Relaxed structures: P-62m SrP(10-10) on Fm-3m CaSe(100)

2 cells of SrP(10-10) on 6 of CaSe(100), with [1-210] along [011]; the film is strained by +4.2% and +4.0% in the plane and −2.7% along its normal. The learned potential PET-MAD placed the film on the substrate, for up to three pairs of terminations. DFT then relaxed up to 6 Å on each side of the interface, with the rest of the substrate held and the rest of the film rigid, and the same atoms of each slab alone.

The interface (42 Ca, 48 P, 42 Se and 48 Sr atoms), relaxed in r2SCAN+rVV10:
180
Lattice="8.3727 0 0 0 12.5591 0 0 0 60.48" pbc="T T F"
Se 2.094 2.092 7.442
Se 6.28 2.092 7.442
Se 2.094 6.279 7.442
Se 6.28 6.279 7.442
Se 2.094 10.465 7.442
Se 6.28 10.465 7.442
Ca 0.001 -0.001 7.554
Ca 4.187 -0.001 7.554
Ca 0.001 4.185 7.554
Ca 4.187 4.185 7.554
Ca 0.001 8.372 7.554
Ca 4.187 8.372 7.554
Se 4.185 -0.001 10.448
Se 8.371 -0.001 10.448
Ca 2.094 2.093 10.407
Ca 6.28 2.093 10.407
Se 4.185 4.186 10.448
Se 8.371 4.186 10.448
Ca 2.094 6.279 10.407
Ca 6.28 6.279 10.407
Se 4.185 8.372 10.448
Se 8.371 8.372 10.448
Ca 2.094 10.466 10.407
Ca 6.28 10.466 10.407
Ca 0 0 13.386
Ca 4.186 0 13.386
Se 2.093 2.093 13.386
Se 6.279 2.093 13.386
Ca 0 4.186 13.386
Ca 4.186 4.186 13.386
Se 2.093 6.279 13.386
Se 6.279 6.279 13.386
Ca 0 8.373 13.386
Ca 4.186 8.373 13.386
Se 2.093 10.466 13.386
Se 6.279 10.466 13.386
Se 0 0 16.346
Se 4.186 0 16.346
Ca 2.093 2.093 16.346
Ca 6.279 2.093 16.346
Se 0 4.186 16.346
Se 4.186 4.186 16.346
Ca 2.093 6.279 16.346
Ca 6.279 6.279 16.346
Se 0 8.373 16.346
Se 4.186 8.373 16.346
Ca 2.093 10.466 16.346
Ca 6.279 10.466 16.346
Ca 0 0 19.306
Ca 4.186 0 19.306
Se 2.093 2.093 19.306
Se 6.279 2.093 19.306
Ca 0 4.186 19.306
Ca 4.186 4.186 19.306
Se 2.093 6.279 19.306
Se 6.279 6.279 19.306
Ca 0 8.373 19.306
Ca 4.186 8.373 19.306
Se 2.093 10.466 19.306
Se 6.279 10.466 19.306
Se 0.004 0 22.176
Se 8.354 4.17 22.16
Ca 6.25 6.279 22.235
Se 8.354 8.388 22.159
Ca 2.136 2.098 22.259
Ca 6.232 2.07 22.322
Se 4.196 4.187 22.343
Ca 2.114 6.28 22.284
Se 4.197 8.371 22.344
Ca 2.136 10.46 22.259
Ca 6.232 10.488 22.321
Se 4.173 0 22.362
Ca 0.034 0 24.937
Ca 8.346 4.189 24.926
Ca 8.345 8.369 24.925
Se 2.007 2.146 25.239
Se 1.954 6.28 25.226
Se 6.364 6.278 25.219
Se 2.005 10.411 25.24
Se 6.399 2.053 25.423
Ca 4.207 4.247 25.447
Se 6.398 10.505 25.422
Ca 4.208 8.31 25.45
Ca 4.058 12.556 25.723
Sr 1.759 3.041 28.199
Sr 1.757 9.496 28.197
P 4.005 5.121 28.275
Sr 6.74 6.271 28.323
P 4.006 7.419 28.278
Sr 6.727 12.548 28.313
P 4.017 1.113 28.449
P 4.017 11.42 28.447
P 8.203 4.266 30.334
P 8.199 8.276 30.335
P 8.19 1.982 30.38
Sr 5.232 3.145 30.415
Sr 5.232 9.4 30.417
P 8.192 10.559 30.38
Sr 2.329 6.268 30.485
Sr 2.269 12.545 30.593
Sr 6.874 -0.001 32.488
Sr 6.893 6.278 32.48
P 4.003 1.179 32.708
P 4.061 5.101 32.714
P 4.003 7.458 32.708
P 4.061 11.381 32.714
Sr 1.338 3.136 32.916
Sr 1.338 9.416 32.916
Sr 5.524 3.136 34.778
Sr 5.524 9.416 34.778
P 8.19 1.177 34.985
P 8.247 5.099 34.981
P 8.19 7.456 34.985
P 8.247 11.379 34.981
Sr 2.705 -0.001 35.179
Sr 2.705 6.279 35.179
P 4.039 1.981 37.24
Sr 1.014 3.121 37.239
P 3.951 4.27 37.241
Sr 6.532 6.251 37.241
P 4.039 8.261 37.24
Sr 1.014 9.401 37.239
P 3.951 10.549 37.241
Sr 6.532 12.531 37.241
Sr 2.706 6.277 39.303
Sr 2.706 12.557 39.303
P 8.19 1.179 39.492
P 8.248 5.101 39.498
P 8.19 7.458 39.492
P 8.248 11.381 39.498
Sr 5.525 3.136 39.7
Sr 5.525 9.416 39.7
Sr 1.337 3.136 41.562
Sr 1.337 9.416 41.562
P 4.004 1.177 41.77
P 4.061 5.099 41.765
P 4.004 7.456 41.77
P 4.061 11.379 41.765
Sr 6.892 -0.001 41.964
Sr 6.892 6.279 41.964
P 8.225 1.981 44.024
Sr 5.2 3.121 44.023
P 8.138 4.27 44.025
Sr 2.345 6.251 44.025
P 8.225 8.261 44.024
Sr 5.2 9.401 44.023
P 8.138 10.549 44.025
Sr 2.345 12.531 44.025
Sr 6.892 6.277 46.087
Sr 6.892 12.557 46.087
P 4.003 1.179 46.277
P 4.061 5.101 46.282
P 4.003 7.458 46.277
P 4.061 11.381 46.282
Sr 1.338 3.136 46.484
Sr 1.338 9.416 46.484
Sr 5.524 3.136 48.346
Sr 5.524 9.416 48.346
P 8.247 5.099 48.549
P 8.247 11.379 48.549
P 8.19 1.177 48.554
P 8.19 7.456 48.554
Sr 2.705 -0.001 48.748
Sr 2.705 6.279 48.748
Sr 6.468 6.266 50.713
Sr 6.468 12.546 50.713
Sr 1.006 3.135 50.832
Sr 1.006 9.414 50.832
P 3.984 1.984 50.924
P 3.989 4.281 50.929
P 3.984 8.264 50.924
P 3.989 10.56 50.929
Sr 2.493 6.27 52.83
Sr 2.493 12.55 52.83
P 8.162 1.114 52.916
P 8.156 5.144 52.921
P 8.162 7.393 52.916
P 8.156 11.423 52.921
Sr 5.998 3.129 53.07
Sr 5.998 9.409 53.07

The strained slab of P-62m SrP(10-10) alone (48 P and 48 Sr atoms), relaxed in r2SCAN+rVV10:
96
Lattice="8.3727 0 0 0 12.5591 0 0 0 38.4" pbc="T T F"
Sr 1.8 3.123 6.753
Sr 1.8 9.403 6.753
P 3.948 1.12 6.872
P 3.945 5.127 6.866
P 3.948 7.399 6.872
P 3.945 11.407 6.866
Sr 6.624 6.265 7.033
Sr 6.624 12.544 7.033
P 8.168 1.987 8.9
P 8.172 4.267 8.9
P 8.168 8.266 8.9
P 8.172 10.546 8.9
Sr 5.159 3.128 8.963
Sr 5.159 9.407 8.963
Sr 2.302 6.262 9.087
Sr 2.302 12.541 9.087
Sr 6.87 6.275 11.066
Sr 6.87 12.554 11.066
P 3.992 1.175 11.275
P 4.05 5.098 11.281
P 3.992 7.455 11.275
P 4.05 11.377 11.281
Sr 1.327 3.133 11.482
Sr 1.327 9.412 11.482
Sr 5.512 3.133 13.345
Sr 5.512 9.412 13.345
P 8.236 5.096 13.548
P 8.236 11.375 13.548
P 8.179 1.173 13.552
P 8.179 7.452 13.552
Sr 2.694 6.275 13.746
Sr 2.694 12.555 13.746
P 4.027 1.978 15.806
Sr 1.002 3.118 15.806
P 3.94 4.266 15.808
Sr 6.521 6.247 15.807
P 4.027 8.257 15.806
Sr 1.002 9.397 15.806
P 3.94 10.546 15.808
Sr 6.521 12.527 15.807
Sr 2.695 6.274 17.869
Sr 2.695 12.553 17.869
P 8.178 1.175 18.059
P 8.236 5.098 18.065
P 8.178 7.455 18.059
P 8.236 11.377 18.065
Sr 5.513 3.133 18.267
Sr 5.513 9.412 18.267
Sr 1.326 3.133 20.129
Sr 1.326 9.412 20.129
P 3.993 1.173 20.336
P 4.049 5.096 20.332
P 3.993 7.452 20.336
P 4.049 11.375 20.332
Sr 6.881 6.275 20.53
Sr 6.881 12.555 20.53
P 8.214 1.978 22.591
Sr 5.189 3.118 22.59
P 8.127 4.266 22.592
Sr 2.334 6.247 22.592
P 8.214 8.257 22.591
Sr 5.189 9.397 22.59
P 8.127 10.546 22.592
Sr 2.334 12.527 22.592
Sr 6.881 6.274 24.654
Sr 6.881 12.553 24.654
P 3.992 1.175 24.843
P 4.05 5.098 24.849
P 3.992 7.455 24.843
P 4.05 11.377 24.849
Sr 1.327 3.133 25.051
Sr 1.327 9.412 25.051
Sr 5.512 3.133 26.913
Sr 5.512 9.412 26.913
P 8.179 1.173 27.12
P 8.236 5.096 27.116
P 8.179 7.452 27.12
P 8.236 11.375 27.116
Sr 2.694 6.275 27.314
Sr 2.694 12.555 27.314
Sr 6.457 6.263 29.279
Sr 6.457 12.542 29.279
Sr 0.995 3.131 29.398
Sr 0.995 9.411 29.398
P 3.973 1.981 29.491
P 3.978 4.277 29.496
P 3.973 8.26 29.491
P 3.978 10.557 29.496
Sr 2.482 6.266 31.396
Sr 2.482 12.546 31.396
P 8.15 1.11 31.483
P 8.145 5.14 31.487
P 8.15 7.39 31.483
P 8.145 11.42 31.487
Sr 5.987 3.126 31.636
Sr 5.987 9.405 31.636
